Relaxed surfaces of LaPS (Pnma)

Miller indices refer to the conventional cell with roughly a = 5.7 Å, b = 5.6 Å, c = 17.3 Å. A slab's termination, or an adsorbate's site, needn't be the most stable one. Unless it was free, the lattice is the bulk crystal's, which may come from another functional.

A (031) slab (48 La, 48 P and 48 S atoms), relaxed in r2SCAN+rVV10 with the first 54 atoms held:
144
Lattice="5.7105 0 0 0 52.0767 0 0 0 26.8047" pbc="T T F"
P 4.63 8.557 11.542
P 3.935 34.595 11.542
La 2.96 19.876 11.633
La 5.606 45.914 11.633
S 0.079 20.399 11.69
S 2.777 46.437 11.69
S 2.934 22.797 11.95
S 5.632 48.835 11.95
La 0.104 23.32 12.006
La 2.751 49.358 12.006
P 1.08 8.6 12.098
P 1.775 34.638 12.098
La 0.099 2.202 12.54
P 1.775 17.238 12.483
La 2.757 28.24 12.54
P 1.08 43.276 12.483
S 2.944 3.092 12.637
S 5.621 29.131 12.637
S 0.089 5.184 12.864
S 2.766 31.222 12.864
La 2.954 6.074 12.96
P 3.935 17.077 13.017
La 5.612 32.112 12.96
P 4.63 43.115 13.017
P 4.63 25.714 13.402
P 3.935 51.753 13.402
La 5.606 10.994 13.494
La 2.96 37.033 13.494
S 2.777 11.517 13.55
S 0.079 37.556 13.55
S 5.632 13.916 13.811
S 2.934 39.954 13.811
La 2.751 14.439 13.867
La 0.104 40.477 13.867
P 1.08 25.757 13.959
P 1.775 51.795 13.959
P 1.08 8.356 14.344
P 1.775 34.395 14.344
La 0.099 19.359 14.401
La 2.757 45.398 14.401
S 2.944 20.249 14.497
S 5.621 46.288 14.497
S 0.089 22.341 14.724
S 2.766 48.379 14.724
La 2.954 23.231 14.821
La 5.612 49.269 14.821
P 4.63 8.195 14.878
P 3.935 34.234 14.878
P 3.935 16.833 15.263
P 4.63 42.871 15.263
La 2.96 2.113 15.355
S 0.079 2.636 15.411
La 5.606 28.151 15.355
S 2.777 28.674 15.411
P 3.961 0.289 7.946
S 2.801 12.173 7.88
S 0.051 38.203 7.878
La 5.631 11.75 8.002
La 2.932 37.776 8.004
S 5.693 14.621 8.096
S 2.867 40.651 8.095
La 2.828 15.083 8.427
La 0.022 41.105 8.422
P 0.916 8.925 8.643
P 1.245 26.267 8.627
P 1.946 34.958 8.643
P 2.178 51.599 8.559
S 2.855 20.841 8.78
S 5.59 46.888 8.791
La 0.011 20.091 8.959
La 2.787 46.054 8.97
S -0.001 22.961 9.08
S 2.69 48.979 9.092
La 5.499 49.815 9.233
La 2.874 23.721 9.282
P 4.7 9.09 9.414
P 3.881 35.118 9.406
P 3.994 17.488 9.676
P 4.557 43.512 9.67
La 3.054 2.694 9.786
S 0.18 3.264 9.774
La 5.632 28.769 9.814
S 2.791 29.318 9.776
S 3.022 5.601 10.03
S 5.605 31.648 10.029
La 0.185 6.15 10.128
La 2.711 32.213 10.128
P 1.868 17.521 10.197
P 0.974 43.556 10.191
P 1.822 0.033 10.719
La 2.744 11.082 10.654
S 5.623 12.061 10.745
P 1.133 26.028 10.722
La 0.11 37.112 10.654
S 2.942 38.094 10.746
S 2.778 14.079 10.983
S 0.075 40.115 10.981
La 5.623 15.121 11.102
La 2.941 41.152 11.102
P 4.668 25.972 11.178
P 3.979 52.012 11.185
S 2.959 5.018 15.661
La 0.128 5.583 15.718
P 1.779 16.812 15.697
S 5.605 31.054 15.657
La 2.728 31.618 15.722
P 1.077 42.855 15.693
P 1.049 25.489 16.182
P 1.871 51.548 16.234
La 2.683 10.375 16.256
La 0.172 36.419 16.255
S 5.53 11.399 16.387
S 3.036 37.44 16.388
P 4.584 25.449 16.635
S 2.643 13.554 16.69
La 5.456 14.319 16.672
S 0.213 39.595 16.691
La 3.11 40.361 16.672
P 3.995 51.394 16.735
P 4.823 7.961 17.105
P 3.744 33.999 17.103
La 3.006 19.187 17.196
La 5.568 45.248 17.195
S 0.119 19.796 17.321
S 2.749 45.843 17.298
P 1.238 7.951 17.46
La 0.084 22.675 17.547
P 1.616 33.995 17.452
La 2.808 48.741 17.465
S 2.931 22.121 17.573
S 5.657 48.18 17.631
P 2.208 15.713 17.672
P 0.649 41.759 17.669
La 0.012 1.75 17.999
La 2.836 27.791 18.084
S 2.859 2.472 18.312
S 5.706 28.533 18.278
La 2.879 5.371 18.38
P 3.976 16.473 18.409
La 5.689 31.428 18.382
P 4.59 42.521 18.4
S 0.009 4.6 18.543
S 2.846 30.671 18.571
P 4.44 25.187 18.719

A (010) slab (16 La, 16 P and 16 S atoms), relaxed in r2SCAN+rVV10 with the first 24 atoms held:
48
Lattice="5.7105 0 0 0 17.2577 0 0 0 25.7406" pbc="T T F"
P 1.775 0.051 10.628
P 4.63 8.578 10.628
P 1.08 8.68 11.176
P 3.935 17.206 11.176
La 0.099 2.367 12.306
S 2.944 3.263 12.306
S 0.089 5.366 12.306
La 2.954 6.262 12.306
La 5.606 11.211 12.306
S 2.777 11.737 12.306
S 5.632 14.15 12.306
La 2.751 14.675 12.306
P 1.08 8.68 13.435
P 3.935 17.206 13.435
P 1.775 0.051 13.984
P 4.63 8.578 13.984
La 2.96 2.582 15.113
S 0.079 3.108 15.113
S 2.934 5.521 15.113
La 0.104 6.047 15.113
La 2.757 10.996 15.113
S 5.621 11.891 15.113
S 2.766 13.995 15.113
La 5.612 14.89 15.113
P 1.171 8.697 7.948
P 4.027 17.189 7.948
P 5.09 9.487 8.594
P 2.234 16.399 8.594
S 0.187 3.146 9.447
S 3.042 5.483 9.447
S 5.479 11.782 9.39
S 2.624 14.105 9.39
La 3.065 2.562 9.487
La 0.21 6.066 9.487
La 2.57 10.87 9.477
La 5.425 15.016 9.477
P 1.872 0.055 16.275
P 4.727 8.574 16.275
P 1.151 8.667 16.779
P 4.006 17.219 16.779
La 0.017 2.486 17.778
La 2.872 6.143 17.778
La 5.704 11.211 17.785
La 2.849 14.675 17.785
S 2.861 3.249 18.027
S 0.006 5.379 18.027
S 2.867 11.755 18.019
S 0.012 14.131 18.019

A (122) slab (40 La, 40 P and 40 S atoms), relaxed in r2SCAN+rVV10:
120
Lattice="12.7266 0 0 2.4774 17.9783 0 0 0 28.3977" pbc="T T F"
S 6.795 13.942 7.778
S 11.869 4.711 7.913
P 8.434 9.004 8.012
La 6.818 11.372 8.722
P 5.731 17.574 8.678
La 12.103 2.1 8.814
La 9.657 6.405 8.86
La 4.428 14.923 8.927
S 3.268 5.124 8.966
P 11.939 8.598 9.055
S 10.588 13.879 9.127
P 9.61 0.587 9.431
S 9.536 2.827 9.661
S 4.325 12.029 9.662
La 13.499 6.038 9.845
P 10.137 17.862 9.807
La 3.292 2.403 9.856
La 8.184 15.299 9.871
P 8.601 8.925 10.141
La 10.603 11.168 10.088
S 14.527 14.667 10.11
P 4.141 17.952 10.085
S 7.208 5.435 10.152
P 2.506 8.938 10.412
P 13.094 9.19 10.707
S 0.7 3.319 10.893
S 8.068 12.472 10.938
La 4.591 6.431 11.07
La 1.857 11.944 11.07
La 11.89 15.43 11.102
P 10.915 0.176 11.238
La 7.12 2.514 11.221
P 6.752 9.198 11.322
S 10.891 5.975 11.398
P 4.818 0.25 11.526
S 5.567 14.881 11.456
P 2.671 0.527 12.097
S 4.546 3.743 12.052
S 11.98 12.638 12.143
P 3.366 9.568 12.325
La 10.898 3.155 12.356
La 5.555 11.985 12.383
La 2.961 16.113 12.381
La 8.318 6.811 12.461
P 9.253 0.639 12.599
S 1.939 6.176 12.585
S 9.387 15.323 12.61
P 9.919 9.654 12.78
P 7.733 9.72 13.269
S 3 13.209 13.295
S 8.312 4.025 13.37
P 5.851 0.788 13.492
La 1.969 3.332 13.574
La 12.117 7.408 13.621
La 9.364 12.567 13.571
P 1.639 9.886 13.671
La 6.796 16.229 13.677
S 5.725 6.668 13.8
S 13.137 15.544 13.83
P 12.471 0.946 13.904
P 10.335 1.172 14.494
S 12.147 4.553 14.567
S 6.832 13.428 14.598
La 5.761 3.868 14.72
P 10.918 10.211 14.727
La 3.192 7.53 14.827
La 13.166 12.689 14.777
La 10.588 16.765 14.823
P 4.229 1.33 14.906
S 4.245 16.072 15.028
S 9.557 6.888 15.103
P 4.824 10.377 15.129
P 2.638 10.443 15.618
P 0.826 1.48 15.798
S 3.17 4.774 15.788
S 10.618 13.921 15.812
La 4.239 13.285 15.937
La 9.595 3.984 16.017
La 7.002 8.111 16.015
La 14.386 16.942 16.042
P 9.191 10.528 16.072
P 7.409 1.592 16.3
S 13.303 7.459 16.254
S 8.011 16.354 16.346
P 5.261 1.868 16.872
S 6.99 5.216 16.942
S 14.393 14.122 17
P 5.805 10.899 17.076
P 11.891 1.943 17.16
La 5.437 17.583 17.177
La 0.667 4.667 17.296
La 10.7 8.152 17.328
La 7.966 13.666 17.328
S 4.489 7.625 17.46
S 11.857 16.778 17.505
P 12.189 10.907 17.69
P 10.051 11.158 17.986
S 5.349 14.662 18.246
P 8.416 2.145 18.312
S 10.757 5.43 18.288
La 1.954 8.929 18.309
P 3.956 11.172 18.257
La 4.373 4.798 18.526
La 9.265 17.694 18.542
P 2.42 2.235 18.591
La 11.784 14.059 18.553
S 8.232 8.068 18.736
S 3.021 17.27 18.737
P 0.469 1.531 18.966
S 1.969 6.218 19.271
P 13.344 11.499 19.342
S 9.289 14.973 19.431
La 8.129 5.174 19.471
La 2.899 13.691 19.537
La 10.703 0.018 19.584
P 6.826 2.523 19.72
La 5.739 8.725 19.676
P 4.123 11.093 20.385
S 13.415 15.386 20.485
S 5.762 6.155 20.62

A (032) slab (48 La, 48 P and 48 S atoms), relaxed in r2SCAN+rVV10 with the first 54 atoms held:
144
Lattice="5.7105 0 0 0 52.9771 0 0 0 26.5259" pbc="T T F"
S 5.632 49.642 11.232
La 2.751 50.156 11.344
La 2.954 23.877 11.389
La 2.757 11.044 11.478
La 2.96 37.742 11.524
S 0.079 38.256 11.635
S 5.621 11.919 11.668
P 1.775 17.453 11.713
P 4.63 43.841 11.691
P 4.63 8.441 12.07
S 2.766 13.975 12.114
P 1.775 35.03 12.091
S 2.934 40.614 12.147
La 5.612 14.85 12.304
La 0.104 41.128 12.258
La 0.099 2.016 12.393
La 5.606 28.715 12.438
S 2.777 29.229 12.55
S 2.944 2.891 12.583
P 1.08 8.425 12.627
P 3.935 34.813 12.605
S 0.089 4.947 13.029
P 1.08 26.002 13.006
P 3.935 52.39 12.984
S 5.632 31.586 13.061
La 2.954 5.822 13.218
La 2.751 32.1 13.173
La 2.757 45.965 13.307
La 2.96 19.687 13.353
S 0.079 20.201 13.465
P 4.63 25.785 13.52
S 5.621 46.84 13.497
P 1.775 52.374 13.542
P 1.775 16.974 13.92
P 4.63 43.362 13.899
S 2.766 48.896 13.943
S 2.934 22.558 13.976
La 0.104 23.072 14.087
La 5.612 49.771 14.133
La 0.099 36.937 14.222
La 5.606 10.659 14.268
S 2.777 11.173 14.379
P 3.935 16.757 14.435
S 2.944 37.812 14.412
P 1.08 43.346 14.456
P 1.08 7.946 14.835
P 3.935 34.334 14.813
S 5.632 13.53 14.891
S 0.089 39.868 14.858
La 2.751 14.044 15.002
La 2.954 40.743 15.048
La 2.757 27.909 15.137
La 2.96 1.631 15.182
S 0.079 2.145 15.294
S 0.077 21.405 7.875
S 5.703 47.969 7.88
La 2.957 20.918 7.967
La 2.836 47.201 7.993
P 1.598 0.447 8.296
P 4.488 27.015 8.315
P 1.972 18.108 8.389
S 2.9 23.75 8.414
S 2.853 50.067 8.393
La 0.066 24.267 8.632
P 4.456 44.54 8.673
La 5.692 50.789 8.665
S 2.734 12.375 8.801
S 2.908 38.997 8.801
La 5.578 11.934 8.875
La 0.044 38.27 8.882
P 0.868 44.493 9.006
P 3.93 18.135 9.143
P 0.847 9.046 9.162
S 5.586 14.73 9.349
S 0.068 41.041 9.358
La 2.704 15.269 9.515
P 4.106 35.511 9.57
La 2.962 41.915 9.557
La 2.934 2.821 9.736
La 2.788 29.233 9.729
S 0.064 3.368 9.753
S 5.647 29.978 9.759
P 2 35.485 9.903
P 4.655 9.173 9.996
S 2.958 5.658 10.256
S 2.774 32.033 10.263
P 1.723 52.968 10.35
La 0.138 6.212 10.41
P 4.57 26.538 10.37
La 0.126 20.035 10.539
La 5.588 32.893 10.474
La 5.585 46.74 10.617
S 2.957 20.977 10.739
S 2.75 47.296 10.739
P 1.035 26.459 10.814
P 3.9 52.882 10.799
S 0.083 23.008 11.158
P 1.071 44.036 11.202
P 3.933 17.421 11.26
P 4.64 7.751 15.324
P 1.778 34.366 15.266
S 5.627 28.779 15.368
P 4.676 25.328 15.712
P 1.81 51.882 15.727
S 2.961 4.49 15.787
S 2.753 30.81 15.787
La 0.125 5.047 15.909
La 5.585 31.752 15.987
La 0.123 18.894 16.052
La 5.572 45.575 16.115
P 1.14 25.249 16.156
P 3.987 51.796 16.176
S 2.936 19.754 16.263
S 2.753 46.129 16.27
P 1.056 42.614 16.53
P 3.71 16.302 16.623
S 0.064 21.809 16.767
La 2.922 22.554 16.797
S 5.646 48.419 16.773
La 2.776 48.966 16.79
La 2.748 9.872 16.969
P 1.605 16.276 16.956
La 3.006 36.518 17.011
S 5.643 10.745 17.168
S 0.125 37.057 17.177
P 1.781 33.652 17.383
P 4.864 42.741 17.364
P 4.842 7.293 17.52
La 5.666 13.517 17.643
S 2.802 12.789 17.725
S 2.976 39.412 17.725
La 0.132 39.852 17.651
La 0.018 0.997 17.861
P 1.254 7.247 17.853
La 5.644 27.52 17.894
S 2.857 1.72 18.133
S 2.81 28.037 18.112
P 3.738 33.679 18.136
P 1.222 24.772 18.211
P 4.112 51.34 18.23
La 2.874 4.586 18.533
S 0.007 3.818 18.646
La 2.753 30.868 18.559
S 5.634 30.382 18.651

A (213) slab (40 La, 40 P and 40 S atoms), relaxed in r2SCAN+rVV10:
120
Lattice="12.5987 0 0 2.4169 18.8713 0 0 0 28.7694" pbc="T T F"
S 13.525 8.162 8.13
S 14.856 18.003 8.077
P 1.937 3.976 8.645
P 14.114 13.975 8.956
La 12.555 16.826 9.094
La 11.257 7.08 9.331
La 13.546 10.672 9.315
S 6.218 17.439 9.259
La 12.422 1.732 9.424
S 5.017 8.007 9.477
P 5.064 13.402 9.549
P 3.945 3.988 9.634
P 3.116 12.83 9.785
P 12.192 13.357 9.802
La 3.731 16.418 9.869
La 2.553 6.685 10.068
S 9.981 0.48 10.157
S 9.942 16.729 10.22
P 10.483 3.962 10.295
S 11.206 9.703 10.312
S 8.706 7.248 10.451
La 3.647 1.144 10.552
P 2.105 3.702 10.824
La 4.89 10.49 10.765
P 8.384 3.59 11.099
P 9.14 12.781 11.211
La 7.44 15.714 11.152
S 1.154 0.068 11.33
La 6.224 6.123 11.309
S 2.359 9.415 11.426
La 7.515 0.541 11.521
S 13.778 16.307 11.541
S 12.599 6.765 11.701
La 8.771 9.841 11.716
P 12.659 12.588 11.842
P 11.732 3.182 11.903
P 7.17 12.381 12.205
P 5.443 2.956 12.432
La 11.142 15.171 12.359
S 4.841 15.64 12.527
S 7.405 18.274 12.463
S 6.225 8.764 12.649
La 9.989 5.625 12.65
La 11.22 0.263 12.832
S 3.703 6.226 12.795
P 10.632 12.249 12.791
P 8.964 2.652 13.031
La 12.515 9.543 12.98
P 3.427 2.516 13.405
La 2.348 14.501 13.519
La 1.201 4.867 13.589
P 4.172 11.769 13.601
S 11.135 17.854 13.577
S 9.995 8.387 13.818
P 6.905 2.203 13.924
S 8.668 15.314 13.852
La 4.85 18.346 13.895
S 7.46 5.819 14.029
La 3.678 8.806 14.089
P 7.669 11.602 14.228
P 2.17 11.388 14.542
La 6.161 14.184 14.681
S 2.379 17.172 14.74
P 0.517 1.916 14.845
La 4.989 4.644 14.874
S 1.171 7.676 14.917
S 12.443 14.603 14.951
S 11.302 5.136 15.193
P 5.666 11.222 15.169
La 8.638 18.123 15.181
La 7.491 8.489 15.25
P 3.995 1.603 15.364
P 11.056 1.467 15.739
La 9.922 13.447 15.789
La 8.801 3.856 15.937
P 11.805 10.741 15.978
S 6.136 16.764 15.974
S 3.614 14.226 16.12
La 12.448 17.365 16.119
S 4.998 7.35 16.243
P 1.979 1.163 16.337
S 2.434 4.716 16.306
La 11.295 7.819 16.41
P 2.669 10.61 16.565
P 8.288 0.937 16.866
P 9.779 10.402 16.928
La 13.667 13.149 17.053
S 9.838 16.225 17.068
La 12.506 3.578 17.248
S 8.66 6.683 17.229
S 7.48 13.575 17.343
S 6.268 4.051 17.44
La 3.615 16.867 17.46
La 2.399 7.276 17.618
P 13.298 10.21 17.559
P 11.637 0.529 17.67
P 5.317 0.417 17.946
La 4.949 12.5 18.004
La 3.775 2.974 18.217
S 13.732 15.742 18.319
P 9.538 0.157 18.474
S 12.496 6.262 18.549
S 11.231 13.287 18.457
S 10.04 3.639 18.613
La 7.285 16.306 18.702
La 6.108 6.572 18.901
P 10.246 9.633 18.967
P 6.723 10.16 18.984
P 3.477 0.131 19.135
P 4.775 9.588 19.221
La 7.598 2.387 19.345
S 4.822 14.984 19.293
La 11.181 15.91 19.439
S 3.621 5.552 19.511
La 8.891 12.318 19.454
La 9.882 6.165 19.676
P 8.323 9.015 19.813
P 5.485 0.143 20.124
S 8.912 14.828 20.64
S 7.582 4.987 20.692

A (123) slab (40 La, 40 P and 40 S atoms), relaxed in r2SCAN+rVV10:
120
Lattice="12.7266 0 0 -2.6472 18.8404 0 0 0 29.2492" pbc="T T F"
S 12.006 4.284 7.901
La 9.667 5.421 8.83
S 1.633 14.329 8.939
S 3.314 4.916 8.955
La 11.951 1.781 9.277
P 7.607 7.78 9.36
P 0.627 18.183 9.364
La 0.86 5.922 9.751
P 2.487 8.859 9.899
La -0.689 15.531 9.934
S 9.506 2.963 9.971
S 7.075 5.608 10.047
P 7.201 18.45 9.954
La 3.269 2.32 10.164
P 0.377 8.878 10.166
La 1.524 11.805 10.181
S 5.502 14.521 10.215
P 5.138 18.544 10.42
P 6.739 9.252 10.629
P -0.966 18.723 10.699
La 3.066 15.984 10.788
La 4.511 6.634 10.88
S 0.689 3.326 11.09
S -0.833 12.821 11.063
S 10.922 6.118 11.157
S 9.435 15.442 11.167
La 5.457 12.075 11.533
La 7.132 2.456 11.555
P 3.374 9.78 11.706
P 10.95 0.224 11.787
La 6.802 16.287 12.044
P 4.82 0.338 12.076
S 4.593 3.926 12.13
P 9.965 9.914 12.084
S 2.923 13.334 12.18
La 8.366 7.074 12.255
S 1.991 6.384 12.42
La 9.413 12.819 12.427
S 0.453 15.847 12.444
La 10.892 3.418 12.544
P 2.685 0.707 12.613
P 7.793 9.947 12.552
P 9.278 0.862 13.035
P 1.624 10.169 12.985
La -0.543 7.841 13.183
La -2.156 17.179 13.206
S 8.298 4.372 13.39
S 6.822 13.681 13.415
S 5.759 7.083 13.519
S 4.247 16.433 13.503
La 1.986 3.698 13.731
La 0.4 13.078 13.704
P 10.919 10.703 13.948
P 5.836 1.121 13.969
P 12.479 1.383 14.377
P 4.807 10.89 14.407
S -0.569 5.078 14.513
La 3.235 8.053 14.461
S 10.559 14.414 14.457
La 1.673 17.458 14.474
S 8.002 16.795 14.736
La 5.759 4.414 14.776
S 9.6 7.459 14.792
P 2.625 10.982 14.842
La 4.197 13.819 14.788
P 10.328 1.65 14.872
P 4.243 1.911 15.28
P 9.24 11.17 15.301
La 7.032 8.794 15.545
La 5.446 18.175 15.518
S 3.185 5.439 15.746
S 1.673 14.789 15.731
S 0.611 8.192 15.834
S -0.866 17.501 15.859
La 9.588 4.693 16.043
La 7.975 14.031 16.066
P 0.801 2.17 16.215
P 5.809 11.704 16.264
P 7.394 2.325 16.636
P -0.361 11.926 16.697
La 9.267 18.455 16.705
S 6.979 6.026 16.805
La 10.746 9.054 16.822
S 5.441 15.489 16.829
La -0.934 14.799 16.994
S 4.509 8.538 17.07
S 2.839 17.946 17.12
P 5.26 2.694 17.173
La 0.63 5.585 17.205
P 10.194 11.958 17.166
P 11.856 2.808 17.462
P 4.059 12.092 17.543
La 2.948 0.576 17.694
La 1.975 9.797 17.716
S 10.724 6.431 18.082
S 9.237 15.754 18.093
S 8.265 9.052 18.186
S 6.743 18.547 18.16
La 2.922 15.238 18.369
La 4.366 5.889 18.461
P 8.399 3.15 18.55
P 0.694 12.621 18.62
P 2.294 3.329 18.829
S 1.93 7.352 19.034
La 6.81 0.712 19.085
La 5.908 10.068 19.068
P 7.055 12.995 19.083
S 0.357 16.265 19.203
S 0.573 0.069 19.278
P 0.232 3.423 19.295
La 8.122 6.341 19.315
P 4.946 13.014 19.35
La 6.572 15.951 19.498
P 6.805 3.69 19.885
P -0.175 14.093 19.889
La 10.855 1.251 19.973
S 5.8 7.544 20.31
S 4.118 16.957 20.294
La -2.235 16.452 20.419
S 8.153 17.589 21.348

A (112) slab (24 La, 24 P and 24 S atoms), relaxed in r2SCAN+rVV10 with the first 26 atoms held:
72
Lattice="8.0087 0 0 -0.1349 19.0249 0 0 0 27.5115" pbc="T T F"
S 6.878 9.619 11.59
S 0.726 16.147 12.29
S 4.723 16.29 12.348
P 4.832 3.087 12.428
S 0.905 6.588 12.39
S 4.917 6.725 12.462
P 4.38 12.528 12.826
P 1.323 2.975 12.913
P 0.871 12.23 13.225
La 0.708 18.82 13.51
La 0.924 9.246 13.643
La 4.716 19.013 13.605
La 4.924 9.442 13.73
La 6.752 14.638 13.781
La 6.96 5.067 13.907
La 2.743 14.835 13.868
La 2.96 5.261 14.001
P 2.796 11.85 14.287
P 2.479 2.08 14.598
P 7.296 11.552 14.686
S 6.759 17.356 15.05
P 6.979 1.968 15.084
S 2.762 17.493 15.121
S 6.953 7.791 15.163
S 2.941 7.934 15.221
S 4.798 14.462 15.922
S 4.683 17.92 8.705
S 0.778 17.991 8.749
S 4.877 8.481 8.79
S 0.908 8.539 8.924
P 7.048 3.381 9.156
P 5.155 4.503 9.167
P 0.192 13.909 9.242
P 4.732 13.851 9.617
La 4.857 1.384 9.856
La 0.913 1.316 10.031
La 4.916 10.991 10.087
La 2.727 16.38 10.115
La 6.717 16.45 10.075
La 6.874 7.154 10.191
La 2.918 7.178 10.258
La 0.851 11.244 10.252
P 6.682 13.502 10.739
P 6.2 4.165 11.032
P 3.158 13.241 11.092
P 2.9 3.597 11.406
S 2.913 0.002 11.499
S 6.845 0.176 11.474
S 2.925 9.625 11.589
S 0.743 14.455 15.922
S 4.966 4.88 16.038
S 0.889 5.053 16.012
P 0.902 1.459 16.106
P 0.509 10.839 16.419
P 5.611 0.891 16.479
P 4.993 10.578 16.772
La 2.816 12.836 17.26
La 0.749 16.903 17.253
La 4.802 16.926 17.321
La 4.959 7.63 17.436
La 0.941 7.701 17.397
La 6.76 13.089 17.425
La 2.889 3.739 17.481
La 6.954 3.672 17.656
P 6.944 10.229 17.895
P 6.656 0.552 18.344
P 3.475 10.172 18.27
P 4.763 1.675 18.356
S 2.759 15.542 18.587
S 6.799 15.599 18.721
S 2.889 6.09 18.763
S 6.992 6.161 18.806
